Relaxed structures from a DFT study of an adlayer of CH3O on Si-terminated Mo5Si3(110)

They can include metastable forms and reference structures, such as a clean host or a free molecule. Learned potentials proposed many of the starting structures, and made any amorphous part.

A slab (CH3Mo30OSi24), relaxed in rev-vdW-DF2 with the first 21 atoms held:
59
Lattice="10.0396 0 0 -0.743 10.012 0 0 0 25" pbc="T T F"
Si 9.141 0.834 6
Si 7.344 2.503 6
Si 5.547 4.172 6
Si 3.75 5.84 6
Si 1.953 7.509 6
Si 0.156 9.178 6
Mo 6.842 0.161 7.01
Mo 1.4 1.508 7.01
Mo 3.248 3.498 7.01
Mo 7.846 4.845 7.01
Mo -0.346 6.835 7.01
Mo 4.251 8.183 7.01
Si 4.121 0.834 7.129
Si 0.527 4.172 7.129
Si 6.973 7.509 7.129
Mo 8.93 2.409 8.058
Mo 5.758 2.597 8.058
Mo 5.335 5.746 8.058
Mo 2.164 5.935 8.058
Mo 1.741 9.083 8.058
Mo 8.61 9.272 8.058
Mo 5.01 0.009 9.407
Si 0.779 0.839 9.39
Si 7.476 0.837 9.382
Mo 3.233 1.659 9.443
Si 3.87 4.167 9.39
Si 7.218 4.168 9.38
Mo -0.361 4.996 9.402
Mo 7.852 6.692 9.426
Si 0.283 7.511 9.38
Si 3.623 7.501 9.382
Mo 6.092 8.326 9.428
Mo 1.417 3.345 9.45
Mo 5.719 2.593 10.738
Mo 5.335 5.742 10.728
Mo 1.742 9.123 10.738
Mo 8.613 9.272 10.728
Mo 8.976 2.415 10.752
Mo 2.161 5.888 10.752
Mo 6.858 0.155 11.73
Mo 7.825 4.854 11.728
Mo -0.356 6.856 11.728
Mo 4.258 8.167 11.73
Si 4.217 0.746 11.774
Si 0.406 4.284 11.765
Si 6.971 7.51 11.839
Mo 1.431 1.526 11.869
Mo 3.233 3.465 11.869
Si 7.339 2.498 12.747
Si 1.957 7.514 12.747
Si 9.126 0.826 12.78
Si 5.561 4.172 12.782
Si 3.757 5.856 12.78
Si 0.156 9.163 12.783
O 2.23 2.589 13.489
H 3.611 1.318 14.422
C 2.815 2.045 14.672
H 2.028 1.536 15.251
H 3.246 2.869 15.261

A slab (CH3Mo30OSi24), relaxed in rev-vdW-DF2 with the first 21 atoms held:
59
Lattice="10.0396 0 0 -0.743 10.012 0 0 0 25" pbc="T T F"
Si 9.141 0.834 6
Si 7.344 2.503 6
Si 5.547 4.172 6
Si 3.75 5.84 6
Si 1.953 7.509 6
Si 0.156 9.178 6
Mo 6.842 0.161 7.01
Mo 1.4 1.508 7.01
Mo 3.248 3.498 7.01
Mo 7.846 4.845 7.01
Mo -0.346 6.835 7.01
Mo 4.251 8.183 7.01
Si 4.121 0.834 7.129
Si 0.527 4.172 7.129
Si 6.973 7.509 7.129
Mo 8.93 2.409 8.058
Mo 5.758 2.597 8.058
Mo 5.335 5.746 8.058
Mo 2.164 5.935 8.058
Mo 1.741 9.083 8.058
Mo 8.61 9.272 8.058
Mo 5.01 0.009 9.402
Si 0.779 0.839 9.391
Si 7.47 0.838 9.38
Mo 3.231 1.66 9.45
Mo 1.416 3.347 9.443
Si 3.87 4.167 9.39
Si 7.212 4.169 9.382
Mo -0.361 4.997 9.407
Mo 7.853 6.691 9.428
Si 0.282 7.517 9.382
Si 3.622 7.507 9.38
Mo 6.093 8.325 9.426
Mo 8.969 2.413 10.738
Mo 5.332 5.745 10.729
Mo 2.163 5.894 10.738
Mo 8.609 9.276 10.728
Mo 5.713 2.59 10.751
Mo 1.744 9.13 10.752
Mo 6.863 0.151 11.728
Mo 7.831 4.851 11.731
Mo -0.355 6.851 11.73
Mo 4.262 8.163 11.728
Si 4.241 0.723 11.765
Si 0.432 4.26 11.774
Si 6.973 7.508 11.839
Mo 1.416 1.542 11.871
Mo 3.219 3.479 11.869
Si 7.349 2.507 12.747
Si 1.948 7.504 12.746
Si 9.127 0.834 12.782
Si 5.563 4.179 12.78
Si 3.749 5.855 12.782
Si 0.148 9.162 12.78
O 2.417 2.418 13.491
H 1.048 3.707 14.417
C 1.833 2.969 14.671
H 1.386 2.151 15.256
H 2.623 3.466 15.256

A slab (CH3Mo30OSi24), relaxed in rev-vdW-DF2 with the first 21 atoms held:
59
Lattice="10.0396 0 0 -0.743 10.012 0 0 0 25" pbc="T T F"
Si 9.141 0.834 6
Si 7.344 2.503 6
Si 5.547 4.172 6
Si 3.75 5.84 6
Si 1.953 7.509 6
Si 0.156 9.178 6
Mo 6.842 0.161 7.01
Mo 1.4 1.508 7.01
Mo 3.248 3.498 7.01
Mo 7.846 4.845 7.01
Mo -0.346 6.835 7.01
Mo 4.251 8.183 7.01
Si 4.121 0.834 7.129
Si 0.527 4.172 7.129
Si 6.973 7.509 7.129
Mo 8.93 2.409 8.058
Mo 5.758 2.597 8.058
Mo 5.335 5.746 8.058
Mo 2.164 5.935 8.058
Mo 1.741 9.083 8.058
Mo 8.61 9.272 8.058
Mo 4.994 0.024 9.427
Si 0.776 0.831 9.378
Si 7.461 0.838 9.375
Mo 3.235 1.658 9.43
Mo 1.403 3.358 9.433
Si 3.877 4.17 9.378
Si 7.226 4.178 9.382
Mo -0.362 4.997 9.437
Si 0.274 7.503 9.382
Si 3.622 7.515 9.375
Mo 6.07 8.347 9.384
Mo 7.838 6.705 9.507
Mo 8.945 2.409 10.721
Mo 5.758 2.594 10.727
Mo 5.352 5.782 10.731
Mo 2.165 5.919 10.721
Mo 1.744 9.084 10.727
Mo 8.574 9.253 10.731
Mo 6.835 0.167 11.731
Mo 1.407 1.521 11.731
Mo 3.235 3.49 11.731
Mo 4.244 8.189 11.73
Si 4.119 0.836 11.838
Si 0.53 4.17 11.831
Mo 7.837 4.772 11.766
Mo -0.275 6.85 11.766
Si 6.844 7.628 11.827
Si 5.524 4.16 12.748
Si 0.166 9.202 12.748
Si 9.152 0.834 12.755
Si 7.35 2.483 12.787
Si 3.751 5.83 12.755
Si 1.973 7.504 12.787
O 7.927 6.622 13.023
C 7.835 6.713 14.47
H 6.827 6.394 14.775
H 8.025 7.754 14.767
H 8.595 6.045 14.897

A slab (C2H6Mo30O2Si24), relaxed in rev-vdW-DF2 with the first 21 atoms held:
64
Lattice="10.0396 0 0 -0.743 10.012 0 0 0 25" pbc="T T F"
Si 9.141 0.834 6
Si 7.344 2.503 6
Si 5.547 4.172 6
Si 3.75 5.84 6
Si 1.953 7.509 6
Si 0.156 9.178 6
Mo 6.842 0.161 7.01
Mo 1.4 1.508 7.01
Mo 3.248 3.498 7.01
Mo 7.846 4.845 7.01
Mo -0.346 6.835 7.01
Mo 4.251 8.183 7.01
Si 4.121 0.834 7.129
Si 0.527 4.172 7.129
Si 6.973 7.509 7.129
Mo 8.93 2.409 8.058
Mo 5.758 2.597 8.058
Mo 5.335 5.746 8.058
Mo 2.164 5.935 8.058
Mo 1.741 9.083 8.058
Mo 8.61 9.272 8.058
Mo 5.009 0.01 9.404
Si 0.774 0.833 9.397
Si 7.476 0.838 9.386
Mo 3.232 1.66 9.443
Mo 1.427 3.336 9.412
Si 3.875 4.173 9.397
Si 7.222 4.171 9.394
Mo -0.369 5.004 9.407
Mo 7.863 6.682 9.449
Si 0.28 7.507 9.394
Si 3.623 7.501 9.386
Mo 6.086 8.332 9.404
Mo 5.73 2.611 10.741
Mo 5.368 5.733 10.749
Mo 1.726 9.11 10.741
Mo 8.625 9.241 10.749
Mo 8.948 2.427 10.762
Mo 2.147 5.915 10.761
Mo 6.848 0.172 11.73
Si 0.516 4.181 11.669
Mo 4.241 8.176 11.73
Si 4.21 0.752 11.765
Si 6.867 7.607 11.766
Mo 1.435 1.53 11.873
Mo 3.228 3.462 11.873
Mo 7.872 4.877 11.87
Mo -0.376 6.806 11.87
Si 9.127 0.826 12.771
Si 7.333 2.486 12.769
Si 5.546 4.168 12.798
Si 3.757 5.855 12.771
Si 1.968 7.521 12.769
Si 0.159 9.178 12.798
O 2.242 2.579 13.517
O 8.697 5.907 13.51
H 0.078 4.591 14.322
H 3.649 1.276 14.372
C 9.338 5.313 14.637
C 2.864 2.001 14.662
H 8.578 4.785 15.235
H -0.235 6.11 15.237
H 2.095 1.48 15.255
H 3.321 2.807 15.258

A slab (C2H6Mo30O2Si24), relaxed in rev-vdW-DF2 with the first 21 atoms held:
64
Lattice="10.0396 0 0 -0.743 10.012 0 0 0 25" pbc="T T F"
Si 9.141 0.834 6
Si 7.344 2.503 6
Si 5.547 4.172 6
Si 3.75 5.84 6
Si 1.953 7.509 6
Si 0.156 9.178 6
Mo 6.842 0.161 7.01
Mo 1.4 1.508 7.01
Mo 3.248 3.498 7.01
Mo 7.846 4.845 7.01
Mo -0.346 6.835 7.01
Mo 4.251 8.183 7.01
Si 4.121 0.834 7.129
Si 0.527 4.172 7.129
Si 6.973 7.509 7.129
Mo 8.93 2.409 8.058
Mo 5.758 2.597 8.058
Mo 5.335 5.746 8.058
Mo 2.164 5.935 8.058
Mo 1.741 9.083 8.058
Mo 8.61 9.272 8.058
Si 0.776 0.834 9.395
Si 7.469 0.835 9.397
Mo 3.225 1.667 9.407
Mo 1.418 3.344 9.449
Si 3.874 4.17 9.395
Si 7.218 4.164 9.386
Mo -0.359 4.994 9.403
Mo 7.86 6.685 9.403
Si 0.287 7.512 9.386
Si 3.625 7.507 9.397
Mo 6.084 8.335 9.443
Mo 4.278 10.011 9.411
Mo 8.962 2.396 10.75
Mo 5.32 5.772 10.741
Mo 2.179 5.903 10.75
Mo 8.582 9.285 10.741
Mo 5.742 2.578 10.761
Mo 1.759 9.101 10.761
Si 4.112 0.843 11.669
Mo 7.836 4.839 11.73
Mo -0.34 6.846 11.729
Si 0.423 4.268 11.766
Si 7.062 7.426 11.764
Mo 6.823 0.125 11.874
Mo 1.427 1.54 11.87
Mo 3.219 3.468 11.871
Mo 4.286 8.205 11.874
Si 9.141 0.831 12.798
Si 7.351 2.517 12.771
Si 5.563 4.184 12.769
Si 3.753 5.841 12.798
Si 1.939 7.501 12.771
Si 0.145 9.16 12.769
O 2.256 2.566 13.511
O 5.096 9.252 13.518
H 3.677 1.241 14.31
H 6.505 7.947 14.367
C 2.902 1.965 14.632
C 5.721 8.672 14.66
H 2.144 1.437 15.233
H 3.376 2.758 15.232
H 4.955 8.15 15.255
H 6.181 9.476 15.256

A slab (C2H6Mo30O2Si24), relaxed in rev-vdW-DF2 with the first 21 atoms held:
64
Lattice="10.0396 0 0 -0.743 10.012 0 0 0 25" pbc="T T F"
Si 9.141 0.834 6
Si 7.344 2.503 6
Si 5.547 4.172 6
Si 3.75 5.84 6
Si 1.953 7.509 6
Si 0.156 9.178 6
Mo 6.842 0.161 7.01
Mo 1.4 1.508 7.01
Mo 3.248 3.498 7.01
Mo 7.846 4.845 7.01
Mo -0.346 6.835 7.01
Mo 4.251 8.183 7.01
Si 4.121 0.834 7.129
Si 0.527 4.172 7.129
Si 6.973 7.509 7.129
Mo 8.93 2.409 8.058
Mo 5.758 2.597 8.058
Mo 5.335 5.746 8.058
Mo 2.164 5.935 8.058
Mo 1.741 9.083 8.058
Mo 8.61 9.272 8.058
Si 0.771 0.831 9.38
Si 7.468 0.839 9.395
Mo 3.234 1.658 9.391
Mo 1.414 3.348 9.391
Si 3.877 4.175 9.38
Si 7.22 4.167 9.395
Mo 7.868 6.677 9.427
Si 0.284 7.509 9.395
Si 3.621 7.509 9.395
Mo 6.077 8.341 9.427
Mo 5.011 0.008 9.45
Mo -0.363 4.998 9.45
Mo 5.353 5.765 10.743
Mo 8.592 9.253 10.743
Mo 8.921 2.434 10.755
Mo 5.767 2.572 10.755
Mo 2.138 5.941 10.755
Mo 1.767 9.077 10.755
Si 3.988 0.958 11.745
Mo 1.382 1.488 11.721
Mo 3.266 3.518 11.721
Si 0.66 4.048 11.745
Si 6.973 7.509 11.732
Mo 6.825 0.133 11.861
Mo 7.863 4.873 11.861
Mo -0.374 6.816 11.862
Mo 4.279 8.202 11.862
Si 9.147 0.827 12.777
Si 7.344 2.503 12.794
Si 5.541 4.179 12.777
Si 3.758 5.835 12.777
Si 1.953 7.509 12.794
Si 0.147 9.183 12.777
O 8.975 5.649 13.467
O 4.97 9.369 13.467
H 7.675 6.82 14.6
H 6.269 8.196 14.599
C 8.493 6.09 14.729
C 5.452 8.927 14.729
H 8.116 5.218 15.288
H 9.321 6.564 15.279
H 4.624 8.453 15.279
H 5.83 9.798 15.288

A slab (C2H6Mo30O2Si24), relaxed in rev-vdW-DF2 with the first 21 atoms held:
64
Lattice="10.0396 0 0 -0.743 10.012 0 0 0 25" pbc="T T F"
Si 9.141 0.834 6
Si 7.344 2.503 6
Si 5.547 4.172 6
Si 3.75 5.84 6
Si 1.953 7.509 6
Si 0.156 9.178 6
Mo 6.842 0.161 7.01
Mo 1.4 1.508 7.01
Mo 3.248 3.498 7.01
Mo 7.846 4.845 7.01
Mo -0.346 6.835 7.01
Mo 4.251 8.183 7.01
Si 4.121 0.834 7.129
Si 0.527 4.172 7.129
Si 6.973 7.509 7.129
Mo 8.93 2.409 8.058
Mo 5.758 2.597 8.058
Mo 5.335 5.746 8.058
Mo 2.164 5.935 8.058
Mo 1.741 9.083 8.058
Mo 8.61 9.272 8.058
Mo 5.02 0 9.41
Si 0.777 0.833 9.395
Si 7.465 0.836 9.395
Mo 3.223 1.669 9.41
Mo 1.416 3.346 9.442
Si 3.875 4.169 9.395
Si 7.213 4.164 9.388
Mo -0.36 4.996 9.403
Mo 7.86 6.685 9.403
Si 0.287 7.517 9.388
Si 3.624 7.511 9.395
Mo 6.083 8.335 9.442
Mo 8.96 2.393 10.741
Mo 5.318 5.774 10.741
Mo 2.181 5.906 10.741
Mo 8.579 9.287 10.741
Mo 5.738 2.576 10.775
Mo 1.762 9.105 10.774
Si 4.121 0.834 11.664
Mo 7.837 4.835 11.73
Mo -0.337 6.845 11.73
Si 0.436 4.256 11.765
Si 7.064 7.424 11.765
Mo 6.826 0.12 11.871
Mo 1.417 1.548 11.872
Mo 3.209 3.479 11.871
Mo 4.29 8.202 11.872
Si 9.141 0.834 12.798
Si 7.36 2.522 12.771
Si 5.565 4.19 12.771
Si 3.75 5.841 12.798
Si 1.935 7.491 12.771
Si 0.139 9.158 12.771
O 2.399 2.434 13.512
O 5.101 9.247 13.512
H 0.994 3.728 14.38
H 6.514 7.962 14.38
C 1.783 3.005 14.663
C 5.717 8.677 14.663
H 4.949 8.147 15.248
H 1.334 2.195 15.258
H 2.555 3.525 15.252
H 6.157 9.489 15.263

A slab (C3H9Mo30O3Si24), relaxed in rev-vdW-DF2 with the first 21 atoms held:
69
Lattice="10.0396 0 0 -0.743 10.012 0 0 0 25" pbc="T T F"
Si 9.141 0.834 6
Si 7.344 2.503 6
Si 5.547 4.172 6
Si 3.75 5.84 6
Si 1.953 7.509 6
Si 0.156 9.178 6
Mo 6.842 0.161 7.01
Mo 1.4 1.508 7.01
Mo 3.248 3.498 7.01
Mo 7.846 4.845 7.01
Mo -0.346 6.835 7.01
Mo 4.251 8.183 7.01
Si 4.121 0.834 7.129
Si 0.527 4.172 7.129
Si 6.973 7.509 7.129
Mo 8.93 2.409 8.058
Mo 5.758 2.597 8.058
Mo 5.335 5.746 8.058
Mo 2.164 5.935 8.058
Mo 1.741 9.083 8.058
Mo 8.61 9.272 8.058
Si 0.774 0.832 9.401
Si 7.47 0.835 9.401
Mo 3.226 1.666 9.412
Mo 1.427 3.336 9.416
Si 3.875 4.173 9.401
Si 7.219 4.17 9.401
Mo -0.368 5.003 9.412
Mo 7.872 6.673 9.416
Si 0.281 7.51 9.401
Si 3.625 7.507 9.401
Mo 6.077 8.34 9.412
Mo 4.278 10.011 9.416
Mo 8.935 2.415 10.759
Mo 5.752 2.591 10.759
Mo 5.341 5.752 10.759
Mo 2.158 5.928 10.759
Mo 1.747 9.09 10.759
Mo 8.604 9.266 10.759
Si 4.116 0.839 11.675
Si 0.522 4.177 11.675
Si 6.967 7.514 11.675
Mo 6.813 0.129 11.88
Mo 1.43 1.539 11.88
Mo 3.219 3.466 11.88
Mo 7.875 4.877 11.88
Mo -0.376 6.804 11.88
Mo 4.281 8.214 11.88
Si 9.14 0.837 12.787
Si 7.341 2.504 12.787
Si 5.546 4.174 12.787
Si 3.747 5.841 12.787
Si 1.951 7.511 12.787
Si 0.153 9.178 12.787
O 2.265 2.558 13.536
O 8.71 5.895 13.536
O 5.116 9.233 13.536
H 3.703 1.223 14.292
H 0.109 4.559 14.291
H 6.553 7.896 14.292
C 2.93 1.94 14.635
C 9.376 5.276 14.634
C 5.781 8.614 14.635
H 2.183 1.4 15.239
H 3.413 2.724 15.24
H 8.63 4.737 15.24
H -0.18 6.06 15.24
H 5.034 8.076 15.24
H 6.265 9.398 15.239

A slab (C3H9Mo30O3Si24), relaxed in rev-vdW-DF2 with the first 21 atoms held:
69
Lattice="10.0396 0 0 -0.743 10.012 0 0 0 25" pbc="T T F"
Si 9.141 0.834 6
Si 7.344 2.503 6
Si 5.547 4.172 6
Si 3.75 5.84 6
Si 1.953 7.509 6
Si 0.156 9.178 6
Mo 6.842 0.161 7.01
Mo 1.4 1.508 7.01
Mo 3.248 3.498 7.01
Mo 7.846 4.845 7.01
Mo -0.346 6.835 7.01
Mo 4.251 8.183 7.01
Si 4.121 0.834 7.129
Si 0.527 4.172 7.129
Si 6.973 7.509 7.129
Mo 8.93 2.409 8.058
Mo 5.758 2.597 8.058
Mo 5.335 5.746 8.058
Mo 2.164 5.935 8.058
Mo 1.741 9.083 8.058
Mo 8.61 9.272 8.058
Mo 5.015 0.02 9.402
Si 0.75 0.823 9.4
Si 7.498 0.848 9.389
Mo 3.225 1.656 9.438
Mo 1.42 3.335 9.402
Si 3.867 4.176 9.398
Si 7.233 4.156 9.394
Mo -0.371 5 9.407
Si 0.265 7.515 9.395
Si 3.629 7.5 9.383
Mo 6.088 8.333 9.395
Mo 7.859 6.682 9.452
Mo 5.716 2.617 10.732
Mo 1.741 9.098 10.72
Mo 8.939 2.434 10.826
Mo 5.364 5.737 10.753
Mo 2.147 5.918 10.759
Mo 8.607 9.234 10.812
Mo 6.809 0.173 11.707
Si 0.515 4.185 11.663
Mo 4.238 8.185 11.73
Si 4.191 0.767 11.769
Mo 1.449 1.516 11.84
Si 6.853 7.616 11.769
Mo 3.221 3.463 11.873
Mo 7.861 4.888 11.855
Mo -0.37 6.797 11.866
Si 7.256 2.471 12.763
Si 5.536 4.168 12.798
Si 3.755 5.855 12.773
Si 1.973 7.516 12.769
Si 0.232 9.187 12.761
Si 9.138 0.823 12.857
O 2.189 2.595 13.497
O 8.686 5.909 13.508
H 0.058 4.573 14.305
H 3.574 1.314 14.413
O 9.182 0.733 14.536
C 9.323 5.297 14.628
C 2.769 2.029 14.671
H 7.187 0.321 15.048
H 1.979 1.502 15.23
H 8.561 4.764 15.22
H -0.243 6.082 15.239
H 7.58 8.954 15.186
C 8.216 0.032 15.324
H 3.192 2.843 15.281
H 8.398 0.287 16.377

A slab (C3H9Mo30O3Si24), relaxed in rev-vdW-DF2 with the first 21 atoms held:
69
Lattice="10.0396 0 0 -0.743 10.012 0 0 0 25" pbc="T T F"
Si 9.141 0.834 6
Si 7.344 2.503 6
Si 5.547 4.172 6
Si 3.75 5.84 6
Si 1.953 7.509 6
Si 0.156 9.178 6
Mo 6.842 0.161 7.01
Mo 1.4 1.508 7.01
Mo 3.248 3.498 7.01
Mo 7.846 4.845 7.01
Mo -0.346 6.835 7.01
Mo 4.251 8.183 7.01
Si 4.121 0.834 7.129
Si 0.527 4.172 7.129
Si 6.973 7.509 7.129
Mo 8.93 2.409 8.058
Mo 5.758 2.597 8.058
Mo 5.335 5.746 8.058
Mo 2.164 5.935 8.058
Mo 1.741 9.083 8.058
Mo 8.61 9.272 8.058
Mo 5.019 0 9.406
Si 0.775 0.83 9.399
Si 7.467 0.836 9.398
Mo 3.223 1.669 9.413
Mo 1.422 3.341 9.429
Si 3.878 4.171 9.402
Si 7.215 4.17 9.403
Mo -0.368 5.003 9.428
Mo 7.872 6.673 9.409
Si 0.281 7.514 9.4
Si 3.624 7.509 9.398
Mo 6.076 8.342 9.401
Mo 8.937 2.417 10.748
Mo 2.157 5.927 10.748
Mo 5.755 2.586 10.773
Mo 5.336 5.756 10.764
Mo 1.753 9.087 10.77
Mo 8.599 9.271 10.761
Si 4.141 0.817 11.657
Si 0.525 4.173 11.727
Si 6.951 7.529 11.651
Mo 6.815 0.127 11.876
Mo 1.424 1.537 11.87
Mo 3.211 3.475 11.879
Mo 7.876 4.871 11.88
Mo -0.374 6.813 11.872
Mo 4.284 8.212 11.876
Si 9.145 0.845 12.787
Si 7.358 2.51 12.793
Si 5.546 4.176 12.786
Si 3.737 5.837 12.79
Si 1.946 7.497 12.789
Si 0.152 9.178 12.787
O 2.5 2.331 13.5
O 8.586 6.019 13.506
O 5.128 9.221 13.528
H 6.563 7.885 14.285
H 1.029 3.352 14.572
H 0.023 4.997 14.571
C 5.792 8.605 14.628
C 1.952 2.769 14.735
C 9.138 5.577 14.737
H 5.045 8.069 15.235
H 6.277 9.39 15.231
H 1.712 1.883 15.345
H 2.694 3.396 15.256
H 8.399 4.945 15.257
H 9.379 6.461 15.351

A slab (C3H9Mo30O3Si24), relaxed in rev-vdW-DF2 with the first 21 atoms held:
69
Lattice="10.0396 0 0 -0.743 10.012 0 0 0 25" pbc="T T F"
Si 9.141 0.834 6
Si 7.344 2.503 6
Si 5.547 4.172 6
Si 3.75 5.84 6
Si 1.953 7.509 6
Si 0.156 9.178 6
Mo 6.842 0.161 7.01
Mo 1.4 1.508 7.01
Mo 3.248 3.498 7.01
Mo 7.846 4.845 7.01
Mo -0.346 6.835 7.01
Mo 4.251 8.183 7.01
Si 4.121 0.834 7.129
Si 0.527 4.172 7.129
Si 6.973 7.509 7.129
Mo 8.93 2.409 8.058
Mo 5.758 2.597 8.058
Mo 5.335 5.746 8.058
Mo 2.164 5.935 8.058
Mo 1.741 9.083 8.058
Mo 8.61 9.272 8.058
Mo 5.016 0.004 9.412
Si 0.77 0.84 9.393
Si 7.472 0.835 9.395
Mo 3.235 1.657 9.443
Mo 1.433 3.33 9.409
Si 3.868 4.176 9.393
Si 7.232 4.162 9.393
Mo -0.359 4.994 9.404
Mo 7.884 6.663 9.395
Si 0.29 7.498 9.393
Si 3.626 7.504 9.395
Mo 6.093 8.326 9.465
Mo 5.726 2.622 10.737
Mo 5.377 5.718 10.745
Mo 1.714 9.114 10.737
Mo 8.641 9.233 10.745
Mo 8.935 2.419 10.769
Mo 2.154 5.928 10.769
Si 4.197 0.764 11.75
Si 0.526 4.172 11.657
Si 7.014 7.47 11.714
Mo 6.856 0.225 11.768
Mo 4.189 8.164 11.768
Mo 1.441 1.533 11.87
Mo 3.226 3.455 11.87
Mo 7.863 4.895 11.878
Mo -0.394 6.815 11.878
Si 9.143 0.836 12.766
Si 7.321 2.504 12.789
Si 5.535 4.166 12.806
Si 3.748 5.839 12.766
Si 1.95 7.532 12.789
Si 0.161 9.19 12.806
O 6.035 8.38 13.019
O 2.239 2.582 13.522
O 8.746 5.863 13.545
H 0.16 4.518 14.252
H 3.647 1.274 14.365
C 6.214 8.214 14.448
C 9.431 5.227 14.62
C 2.864 2.001 14.661
H 6.012 7.163 14.702
H 7.249 8.487 14.701
H 5.502 8.88 14.955
H 8.697 4.673 15.228
H -0.116 6.001 15.232
H 2.098 1.479 15.257
H 3.328 2.804 15.257

A slab (C6H18Mo30O6Si24), relaxed in rev-vdW-DF2 with the first 21 atoms held:
84
Lattice="10.0396 0 0 -0.743 10.012 0 0 0 25" pbc="T T F"
Si 9.141 0.834 6
Si 7.344 2.503 6
Si 5.547 4.172 6
Si 3.75 5.84 6
Si 1.953 7.509 6
Si 0.156 9.178 6
Mo 6.842 0.161 7.01
Mo 1.4 1.508 7.01
Mo 3.248 3.498 7.01
Mo 7.846 4.845 7.01
Mo -0.346 6.835 7.01
Mo 4.251 8.183 7.01
Si 4.121 0.834 7.129
Si 0.527 4.172 7.129
Si 6.973 7.509 7.129
Mo 8.93 2.409 8.058
Mo 5.758 2.597 8.058
Mo 5.335 5.746 8.058
Mo 2.164 5.935 8.058
Mo 1.741 9.083 8.058
Mo 8.61 9.272 8.058
Si 0.748 0.833 9.407
Si 7.494 0.839 9.396
Mo 3.23 1.673 9.398
Mo 1.415 3.336 9.399
Si 3.9 4.177 9.396
Si 7.193 4.171 9.407
Mo -0.364 5.01 9.398
Mo 7.861 6.673 9.4
Si 0.306 7.514 9.396
Si 3.599 7.508 9.407
Mo 6.081 8.347 9.398
Mo 4.266 10.01 9.399
Mo 8.923 2.44 10.804
Mo 5.759 2.57 10.801
Mo 5.329 5.777 10.805
Mo 2.164 5.908 10.801
Mo 1.735 9.115 10.805
Mo 8.61 9.245 10.801
Si 4.109 0.844 11.665
Si 0.515 4.181 11.666
Si 6.96 7.519 11.666
Mo 6.814 0.131 11.816
Mo 1.417 1.537 11.849
Mo 3.22 3.468 11.816
Mo 7.863 4.874 11.849
Mo -0.374 6.805 11.816
Mo 4.269 8.212 11.848
Si 9.128 0.838 12.731
Si 5.534 4.175 12.73
Si 1.94 7.513 12.731
Si 7.314 2.511 12.928
Si 3.721 5.848 12.928
Si 0.126 9.186 12.927
O 2.272 2.601 13.495
O 8.718 5.939 13.495
O 5.121 9.278 13.494
H 3.732 1.316 14.291
H 0.141 4.656 14.29
H 6.578 7.992 14.294
C 2.977 2.065 14.61
O 7.298 2.273 14.603
C 9.425 5.405 14.609
O 3.708 5.609 14.603
C 5.825 8.744 14.611
O 0.114 8.946 14.602
H 3.486 2.895 15.127
H -0.104 6.236 15.124
H 6.336 9.575 15.125
H 0.074 0.762 15.297
H 2.26 1.581 15.291
H 6.53 4.109 15.293
H 8.711 4.92 15.292
H 2.932 7.441 15.296
H 5.108 8.264 15.294
C 6.741 3.078 15.633
C 3.15 6.411 15.634
C -0.45 9.744 15.633
H 5.794 2.632 15.982
H 2.206 5.96 15.985
H 8.647 9.29 15.981
H 7.451 3.11 16.475
H 3.862 6.446 16.474
H 0.26 9.779 16.476

A slab (C6H18Mo30O6Si24), relaxed in rev-vdW-DF2 with the first 21 atoms held:
84
Lattice="10.0396 0 0 -0.743 10.012 0 0 0 25" pbc="T T F"
Si 9.141 0.834 6
Si 7.344 2.503 6
Si 5.547 4.172 6
Si 3.75 5.84 6
Si 1.953 7.509 6
Si 0.156 9.178 6
Mo 6.842 0.161 7.01
Mo 1.4 1.508 7.01
Mo 3.248 3.498 7.01
Mo 7.846 4.845 7.01
Mo -0.346 6.835 7.01
Mo 4.251 8.183 7.01
Si 4.121 0.834 7.129
Si 0.527 4.172 7.129
Si 6.973 7.509 7.129
Mo 8.93 2.409 8.058
Mo 5.758 2.597 8.058
Mo 5.335 5.746 8.058
Mo 2.164 5.935 8.058
Mo 1.741 9.083 8.058
Mo 8.61 9.272 8.058
Si 0.748 0.834 9.407
Si 7.495 0.84 9.396
Mo 3.23 1.673 9.398
Mo 1.416 3.336 9.4
Si 3.9 4.177 9.396
Si 7.194 4.171 9.407
Mo -0.364 5.01 9.398
Mo 7.861 6.673 9.4
Si 0.306 7.514 9.396
Si 3.599 7.508 9.407
Mo 6.082 8.348 9.398
Mo 4.267 10.011 9.4
Mo 8.924 2.44 10.805
Mo 5.759 2.571 10.801
Mo 5.33 5.777 10.805
Mo 2.165 5.908 10.801
Mo 1.736 9.115 10.805
Mo 8.61 9.246 10.8
Si 4.11 0.844 11.666
Si 0.516 4.181 11.666
Si 6.961 7.519 11.666
Mo 6.815 0.131 11.816
Mo 1.419 1.537 11.849
Mo 3.221 3.469 11.816
Mo 7.864 4.875 11.849
Mo -0.373 6.806 11.816
Mo 4.27 8.212 11.849
Si 9.129 0.838 12.731
Si 5.535 4.176 12.731
Si 1.941 7.513 12.731
Si 7.316 2.512 12.928
Si 3.721 5.849 12.928
Si 0.127 9.186 12.928
O 2.275 2.603 13.495
O 8.72 5.939 13.495
O 5.127 9.277 13.495
H 3.734 1.318 14.292
H 0.143 4.655 14.289
H 6.589 7.994 14.289
C 2.984 2.072 14.609
O 7.304 2.272 14.602
C 9.43 5.406 14.608
O 3.707 5.611 14.603
C 5.838 8.746 14.608
O 0.114 8.947 14.603
H 3.501 2.904 15.117
H -0.097 6.237 15.12
H 6.353 9.578 15.117
H 0.092 0.773 15.291
H 2.271 1.597 15.299
H 6.536 4.106 15.296
H 8.716 4.926 15.295
H 2.948 7.451 15.291
H 5.125 8.268 15.297
C 6.755 3.077 15.636
C 3.163 6.422 15.635
C -0.431 9.758 15.635
H 5.815 2.628 15.996
H 2.221 5.979 15.997
H 8.67 9.31 16.001
H 7.474 3.115 16.47
H 3.883 6.459 16.468
H 0.292 9.799 16.466
